Relaxed structures from a DFT study of cyclo[CCCHCHCHCHCHCH] adsorbed on Si-terminated IrSi(011) (axes b < a < c)

They can include metastable forms and reference structures, such as a clean host or a free molecule. Learned potentials proposed many of the starting structures, and made any amorphous part.

A slab (C8H6Ir48Si48), relaxed in rev-vdW-DF2 with the first 48 atoms held:
110
Lattice="13.176 0 0 -5.5698 11.9409 0 0 0 25" pbc="T T F"
Si 6.923 2.416 6
Si -0.296 2.818 6
Si 2.237 5.401 6
Si 8.194 5.803 6
Si -2.449 8.386 6
Si 3.507 8.788 6
Si 6.04 11.371 6
Si -1.179 11.774 6
Ir 0.398 0.6 6.788
Ir 4.62 2.107 6.788
Ir 8.888 3.585 6.788
Ir -0.066 5.092 6.788
Ir 4.201 6.571 6.788
Ir 8.423 8.078 6.788
Ir -0.485 9.556 6.788
Ir 3.737 11.063 6.788
Ir 6.696 0.194 7.05
Ir 10.963 1.672 7.05
Ir 2.009 3.179 7.05
Ir 6.277 4.657 7.05
Ir -2.677 6.164 7.05
Ir 1.59 7.643 7.05
Ir 5.812 9.15 7.05
Ir -3.096 10.628 7.05
Si 2.703 0.961 7.837
Si 8.66 1.364 7.837
Si 11.193 3.947 7.837
Si 3.973 4.349 7.837
Si 6.506 6.932 7.837
Si -0.713 7.334 7.837
Si 1.82 9.917 7.837
Si 7.777 10.319 7.837
Si 12.434 0.724 8.916
Si 5.215 1.126 8.916
Si 7.747 3.709 8.916
Si 0.528 4.111 8.916
Si 3.061 6.694 8.916
Si 9.018 7.096 8.916
Si -1.625 9.68 8.916
Si 4.331 10.082 8.916
Ir 10.131 0.415 9.704
Ir 1.222 1.894 9.704
Ir 5.444 3.401 9.704
Ir 9.712 4.879 9.704
Ir 0.758 6.386 9.704
Ir 5.025 7.864 9.704
Ir -3.929 9.371 9.704
Ir 0.339 10.849 9.704
Ir 7.523 1.495 9.909
Ir 2.827 4.476 9.892
Ir 7.101 5.947 9.908
Ir -1.853 7.48 9.904
Ir 2.425 8.94 9.895
Ir 6.636 10.453 9.917
Ir -2.262 11.918 9.902
Ir -1.366 3.015 9.979
Si 3.557 2.249 10.698
Si 9.494 2.644 10.742
Si -1.183 5.295 10.72
Si 7.31 8.225 10.716
Si 0.134 8.623 10.724
Si 2.626 11.217 10.725
Si -4.558 11.589 10.719
Si 4.787 5.631 10.766
Si 0.036 2.01 11.84
Si 1.37 5.486 11.806
Si 6.11 2.451 11.873
Si 8.569 5.061 11.879
Si 3.864 7.995 11.884
Si -3.273 8.383 11.873
Si -0.803 11.041 11.878
Si 5.218 11.384 11.884
Ir 2.059 3.186 12.462
Ir -2.516 6.17 12.545
Ir 1.565 7.799 12.535
Ir -3.116 10.734 12.533
Ir 6.809 0.233 12.562
Ir 10.927 1.775 12.594
Ir 6.232 4.774 12.566
Ir 5.91 9.139 12.55
Ir 4.165 1.31 12.771
Ir 8.344 2.839 12.795
Ir -0.465 4.183 12.772
Ir 7.963 7.241 12.762
Ir -1.053 8.789 12.757
Ir 3.275 10.233 12.763
Ir 7.458 11.752 12.784
Ir 3.585 5.749 12.868
Si 9.057 0.567 13.406
Si 1.861 0.966 13.387
Si 10.347 3.991 13.441
Si 5.619 6.926 13.437
Si 8.178 9.513 13.392
Si 0.934 9.947 13.415
Si -0.325 6.614 13.534
Si 4.488 3.508 13.618
C 2.114 4.299 14.219
C 0.705 4.532 14.629
C 3.342 4.32 14.895
H 0.369 3.642 15.194
C 0.189 5.836 15.227
H -0.801 5.63 15.68
C 0.921 6.76 16.112
C 3.701 4.808 16.201
H 0.318 7.658 16.3
H 4.602 4.338 16.608
C 2.097 6.746 16.793
C 3.168 5.799 16.971
H 2.232 7.63 17.425
H 3.721 5.977 17.9

A slab (C8H6Ir48Si48), relaxed in rev-vdW-DF2 with the first 48 atoms held:
110
Lattice="13.176 0 0 -5.5698 11.9409 0 0 0 25" pbc="T T F"
Si 6.923 2.416 6
Si -0.296 2.818 6
Si 2.237 5.401 6
Si 8.194 5.803 6
Si -2.449 8.386 6
Si 3.507 8.788 6
Si 6.04 11.371 6
Si -1.179 11.774 6
Ir 0.398 0.6 6.788
Ir 4.62 2.107 6.788
Ir 8.888 3.585 6.788
Ir -0.066 5.092 6.788
Ir 4.201 6.571 6.788
Ir 8.423 8.078 6.788
Ir -0.485 9.556 6.788
Ir 3.737 11.063 6.788
Ir 6.696 0.194 7.05
Ir 10.963 1.672 7.05
Ir 2.009 3.179 7.05
Ir 6.277 4.657 7.05
Ir -2.677 6.164 7.05
Ir 1.59 7.643 7.05
Ir 5.812 9.15 7.05
Ir -3.096 10.628 7.05
Si 2.703 0.961 7.837
Si 8.66 1.364 7.837
Si 11.193 3.947 7.837
Si 3.973 4.349 7.837
Si 6.506 6.932 7.837
Si -0.713 7.334 7.837
Si 1.82 9.917 7.837
Si 7.777 10.319 7.837
Si 12.434 0.724 8.916
Si 5.215 1.126 8.916
Si 7.747 3.709 8.916
Si 0.528 4.111 8.916
Si 3.061 6.694 8.916
Si 9.018 7.096 8.916
Si -1.625 9.68 8.916
Si 4.331 10.082 8.916
Ir 10.131 0.415 9.704
Ir 1.222 1.894 9.704
Ir 5.444 3.401 9.704
Ir 9.712 4.879 9.704
Ir 0.758 6.386 9.704
Ir 5.025 7.864 9.704
Ir -3.929 9.371 9.704
Ir 0.339 10.849 9.704
Ir 7.52 1.504 9.911
Ir 7.118 5.957 9.911
Ir -1.855 7.477 9.921
Ir 2.429 8.946 9.922
Ir 6.645 10.45 9.92
Ir -2.271 11.921 9.906
Ir -1.363 2.989 9.951
Ir 2.834 4.471 9.972
Si 9.477 2.681 10.717
Si -1.186 5.286 10.711
Si 4.841 5.63 10.716
Si 7.32 8.229 10.747
Si 0.13 8.623 10.716
Si 2.621 11.226 10.715
Si 3.495 2.259 10.751
Si -4.556 11.591 10.76
Si 0.211 2.04 11.832
Si 5.219 11.334 11.831
Si 6.121 2.456 11.888
Si 8.614 5.063 11.898
Si 1.41 5.399 11.853
Si 3.895 8.051 11.875
Si -3.267 8.414 11.886
Si -0.833 11.066 11.868
Ir 6.796 0.235 12.538
Ir 10.969 1.65 12.47
Ir 1.563 7.737 12.549
Ir 6.301 4.775 12.573
Ir -2.542 6.17 12.616
Ir 5.946 9.175 12.597
Ir -3.118 10.761 12.596
Ir -0.549 4.188 12.733
Ir 3.678 5.805 12.743
Ir 4.136 1.303 12.784
Ir 8.417 2.833 12.822
Ir 2.07 3.258 12.804
Ir 7.988 7.257 12.8
Ir -1.027 8.816 12.759
Ir 3.266 10.233 12.77
Ir 7.478 11.802 12.832
Si 9.021 0.58 13.362
Si 4.413 3.574 13.404
Si -0.334 6.576 13.359
Si 5.638 6.961 13.411
Si 8.199 9.549 13.437
Si 0.935 9.957 13.385
Si 1.858 0.957 13.687
Si 10.338 4.008 13.7
C 11.66 1.689 14.371
C -1.302 3.09 14.622
C 1.322 3.194 14.9
C -0.071 3.753 14.906
H 5.808 11.599 14.954
C 11.944 0.58 15.153
C 1.631 1.765 15.431
H 1.967 3.927 15.402
H -0.149 4.717 15.425
H 2.672 1.822 15.795
C 12.744 0.594 16.365
C 0.803 1.131 16.491
H 12.346 0.028 17.215
H 1.3 0.991 17.456

A slab (C8H6Ir48Si48), relaxed in rev-vdW-DF2 with the first 48 atoms held:
110
Lattice="13.176 0 0 -5.5698 11.9409 0 0 0 25" pbc="T T F"
Si 6.923 2.416 6
Si -0.296 2.818 6
Si 2.237 5.401 6
Si 8.194 5.803 6
Si -2.449 8.386 6
Si 3.507 8.788 6
Si 6.04 11.371 6
Si -1.179 11.774 6
Ir 0.398 0.6 6.788
Ir 4.62 2.107 6.788
Ir 8.888 3.585 6.788
Ir -0.066 5.092 6.788
Ir 4.201 6.571 6.788
Ir 8.423 8.078 6.788
Ir -0.485 9.556 6.788
Ir 3.737 11.063 6.788
Ir 6.696 0.194 7.05
Ir 10.963 1.672 7.05
Ir 2.009 3.179 7.05
Ir 6.277 4.657 7.05
Ir -2.677 6.164 7.05
Ir 1.59 7.643 7.05
Ir 5.812 9.15 7.05
Ir -3.096 10.628 7.05
Si 2.703 0.961 7.837
Si 8.66 1.364 7.837
Si 11.193 3.947 7.837
Si 3.973 4.349 7.837
Si 6.506 6.932 7.837
Si -0.713 7.334 7.837
Si 1.82 9.917 7.837
Si 7.777 10.319 7.837
Si 12.434 0.724 8.916
Si 5.215 1.126 8.916
Si 7.747 3.709 8.916
Si 0.528 4.111 8.916
Si 3.061 6.694 8.916
Si 9.018 7.096 8.916
Si -1.625 9.68 8.916
Si 4.331 10.082 8.916
Ir 10.131 0.415 9.704
Ir 1.222 1.894 9.704
Ir 5.444 3.401 9.704
Ir 9.712 4.879 9.704
Ir 0.758 6.386 9.704
Ir 5.025 7.864 9.704
Ir -3.929 9.371 9.704
Ir 0.339 10.849 9.704
Ir 7.523 1.509 9.912
Ir -1.379 2.975 9.914
Ir 2.831 4.484 9.902
Ir -1.851 7.474 9.912
Ir 2.427 8.944 9.912
Ir 6.635 10.463 9.889
Ir -2.262 11.931 9.915
Ir 7.112 5.96 9.969
Si 3.51 2.274 10.722
Si 9.507 2.646 10.734
Si -1.178 5.26 10.737
Si 4.813 5.638 10.717
Si 7.308 8.264 10.712
Si 0.132 8.616 10.74
Si 2.63 11.227 10.727
Si -4.56 11.604 10.746
Si 0.082 2.12 11.881
Si 6.09 2.501 11.893
Si 8.601 5.105 11.858
Si 1.435 5.47 11.874
Si 3.918 8.081 11.896
Si -3.249 8.457 11.889
Si -0.792 11.063 11.875
Si 5.241 11.458 11.873
Ir 2.143 3.245 12.54
Ir 5.948 9.247 12.515
Ir 6.832 0.272 12.556
Ir 10.963 1.839 12.601
Ir -2.541 6.247 12.587
Ir 1.606 7.802 12.582
Ir -3.1 10.786 12.595
Ir 6.321 4.8 12.666
Ir 3.689 5.832 12.729
Ir 7.948 7.288 12.737
Ir 4.173 1.307 12.758
Ir 8.368 2.856 12.791
Ir -0.5 4.322 12.794
Ir -1.006 8.833 12.804
Ir 3.303 10.282 12.787
Ir 7.474 11.828 12.804
Si 9.082 0.617 13.413
Si 1.845 1.049 13.416
Si 10.341 4.031 13.409
Si -0.28 6.6 13.41
Si 8.181 9.566 13.395
Si 0.973 10.001 13.403
Si 4.317 3.554 13.547
Si 5.59 7.083 13.61
C 6.233 4.713 14.678
C 5.027 4.216 15.183
C 7.274 5.305 15.517
C 5.837 7.326 15.597
H 6.032 8.408 15.63
H 8.19 4.744 15.72
C 7.105 6.575 15.93
C 4.262 4.559 16.293
C 4.724 7.034 16.524
H 7.882 7.09 16.503
H 3.477 3.848 16.576
C 4.146 5.84 16.893
H 4.289 7.919 17.003
H 3.363 5.918 17.652

A slab (C8H6Ir48Si48), relaxed in rev-vdW-DF2 with the first 48 atoms held:
110
Lattice="13.176 0 0 -5.5698 11.9409 0 0 0 25" pbc="T T F"
Si 6.923 2.416 6
Si -0.296 2.818 6
Si 2.237 5.401 6
Si 8.194 5.803 6
Si -2.449 8.386 6
Si 3.507 8.788 6
Si 6.04 11.371 6
Si -1.179 11.774 6
Ir 0.398 0.6 6.788
Ir 4.62 2.107 6.788
Ir 8.888 3.585 6.788
Ir -0.066 5.092 6.788
Ir 4.201 6.571 6.788
Ir 8.423 8.078 6.788
Ir -0.485 9.556 6.788
Ir 3.737 11.063 6.788
Ir 6.696 0.194 7.05
Ir 10.963 1.672 7.05
Ir 2.009 3.179 7.05
Ir 6.277 4.657 7.05
Ir -2.677 6.164 7.05
Ir 1.59 7.643 7.05
Ir 5.812 9.15 7.05
Ir -3.096 10.628 7.05
Si 2.703 0.961 7.837
Si 8.66 1.364 7.837
Si 11.193 3.947 7.837
Si 3.973 4.349 7.837
Si 6.506 6.932 7.837
Si -0.713 7.334 7.837
Si 1.82 9.917 7.837
Si 7.777 10.319 7.837
Si 12.434 0.724 8.916
Si 5.215 1.126 8.916
Si 7.747 3.709 8.916
Si 0.528 4.111 8.916
Si 3.061 6.694 8.916
Si 9.018 7.096 8.916
Si -1.625 9.68 8.916
Si 4.331 10.082 8.916
Ir 10.131 0.415 9.704
Ir 1.222 1.894 9.704
Ir 5.444 3.401 9.704
Ir 9.712 4.879 9.704
Ir 0.758 6.386 9.704
Ir 5.025 7.864 9.704
Ir -3.929 9.371 9.704
Ir 0.339 10.849 9.704
Ir 7.521 1.494 9.903
Ir 2.855 4.5 9.933
Ir 7.102 5.952 9.92
Ir -1.855 7.472 9.905
Ir 6.638 10.456 9.921
Ir -2.264 11.921 9.906
Ir -1.373 3.01 9.973
Ir 2.423 8.939 9.957
Si 3.554 2.255 10.689
Si 9.493 2.645 10.741
Si -1.182 5.282 10.732
Si 7.308 8.235 10.716
Si 0.127 8.617 10.715
Si 2.623 11.234 10.711
Si -4.56 11.593 10.72
Si 4.801 5.639 10.794
Si 0.02 2.021 11.845
Si 6.102 2.445 11.838
Si 1.363 5.467 11.791
Si 8.538 5.04 11.87
Si 3.865 7.999 11.875
Si -3.272 8.387 11.86
Si -0.808 11.044 11.855
Si 5.214 11.384 11.883
Ir 2.044 3.181 12.442
Ir -2.561 6.156 12.546
Ir -3.113 10.727 12.533
Ir 6.805 0.245 12.55
Ir 10.917 1.781 12.606
Ir 6.193 4.771 12.585
Ir 1.569 7.697 12.633
Ir 5.909 9.144 12.573
Ir -1.038 8.788 12.745
Ir 3.251 10.22 12.738
Ir 4.153 1.294 12.757
Ir 8.322 2.825 12.789
Ir -0.466 4.222 12.812
Ir 7.971 7.239 12.75
Ir 7.454 11.752 12.781
Ir 3.546 5.763 13.142
Si 9.051 0.553 13.408
Si 1.853 0.962 13.377
Si 10.317 3.981 13.445
Si 5.682 6.934 13.414
Si 8.184 9.513 13.391
Si 0.905 9.986 13.386
Si -0.468 6.617 13.569
Si 4.576 3.414 13.665
C 2.161 4.264 14.181
C 0.817 4.725 14.606
C 1.635 7.243 14.779
H 3.63 7.954 14.848
C 3.408 4.24 14.867
C 3.111 6.982 14.917
C 0.599 6.169 15.079
H 0.342 4.003 15.291
H 1.332 8.16 15.313
H 0.194 6.202 16.101
C 3.619 4.92 16.152
C 3.491 6.251 16.166
H 3.849 4.332 17.044
H 3.576 6.836 17.089

A slab (C8H6Ir48Si48), relaxed in rev-vdW-DF2 with the first 48 atoms held:
110
Lattice="13.176 0 0 -5.5698 11.9409 0 0 0 25" pbc="T T F"
Si 6.923 2.416 6
Si -0.296 2.818 6
Si 2.237 5.401 6
Si 8.194 5.803 6
Si -2.449 8.386 6
Si 3.507 8.788 6
Si 6.04 11.371 6
Si -1.179 11.774 6
Ir 0.398 0.6 6.788
Ir 4.62 2.107 6.788
Ir 8.888 3.585 6.788
Ir -0.066 5.092 6.788
Ir 4.201 6.571 6.788
Ir 8.423 8.078 6.788
Ir -0.485 9.556 6.788
Ir 3.737 11.063 6.788
Ir 6.696 0.194 7.05
Ir 10.963 1.672 7.05
Ir 2.009 3.179 7.05
Ir 6.277 4.657 7.05
Ir -2.677 6.164 7.05
Ir 1.59 7.643 7.05
Ir 5.812 9.15 7.05
Ir -3.096 10.628 7.05
Si 2.703 0.961 7.837
Si 8.66 1.364 7.837
Si 11.193 3.947 7.837
Si 3.973 4.349 7.837
Si 6.506 6.932 7.837
Si -0.713 7.334 7.837
Si 1.82 9.917 7.837
Si 7.777 10.319 7.837
Si 12.434 0.724 8.916
Si 5.215 1.126 8.916
Si 7.747 3.709 8.916
Si 0.528 4.111 8.916
Si 3.061 6.694 8.916
Si 9.018 7.096 8.916
Si -1.625 9.68 8.916
Si 4.331 10.082 8.916
Ir 10.131 0.415 9.704
Ir 1.222 1.894 9.704
Ir 5.444 3.401 9.704
Ir 9.712 4.879 9.704
Ir 0.758 6.386 9.704
Ir 5.025 7.864 9.704
Ir -3.929 9.371 9.704
Ir 0.339 10.849 9.704
Ir 7.52 1.499 9.909
Ir -1.38 2.97 9.911
Ir 2.84 4.504 9.941
Ir 7.127 5.968 9.931
Ir -1.854 7.471 9.906
Ir 2.427 8.943 9.905
Ir 6.637 10.459 9.909
Ir -2.262 11.934 9.916
Si 3.509 2.268 10.735
Si 9.5 2.645 10.732
Si -1.186 5.253 10.726
Si 4.845 5.645 10.68
Si 7.299 8.26 10.73
Si 0.124 8.619 10.729
Si 2.631 11.22 10.729
Si -4.554 11.6 10.745
Si 0.07 2.095 11.885
Si 6.081 2.453 11.891
Si 8.568 5.08 11.862
Si 1.383 5.422 11.866
Si 3.916 8.051 11.892
Si -3.253 8.449 11.881
Si -0.801 11.053 11.877
Si 5.234 11.42 11.88
Ir 2.118 3.199 12.548
Ir 6.25 4.776 12.503
Ir 1.583 7.777 12.539
Ir 6.831 0.244 12.56
Ir 10.945 1.816 12.584
Ir -2.557 6.225 12.563
Ir 5.939 9.211 12.588
Ir -3.103 10.774 12.598
Ir 3.628 5.758 12.679
Ir 7.972 7.265 12.748
Ir 4.171 1.291 12.777
Ir 8.345 2.84 12.783
Ir -0.532 4.296 12.786
Ir -1.018 8.816 12.795
Ir 3.295 10.251 12.784
Ir 7.462 11.795 12.79
Si 9.074 0.594 13.409
Si 1.823 1.021 13.433
Si 10.312 4.011 13.407
Si -0.302 6.579 13.407
Si 8.191 9.546 13.414
Si 0.964 9.971 13.398
Si 5.681 7.014 13.502
Si 4.329 3.533 13.559
C 5.48 4.607 14.571
C 4.728 5.92 14.668
H 3.185 7.132 15.514
H 7.441 4.39 15.553
C 3.668 6.152 15.599
C 6.367 4.208 15.67
C 3.085 5.264 16.475
C 5.926 3.574 16.785
C 3.393 3.928 16.91
H 2.155 5.636 16.919
C 4.564 3.239 17.106
H 2.514 3.422 17.324
H 6.682 3.201 17.484
H 4.453 2.311 17.677
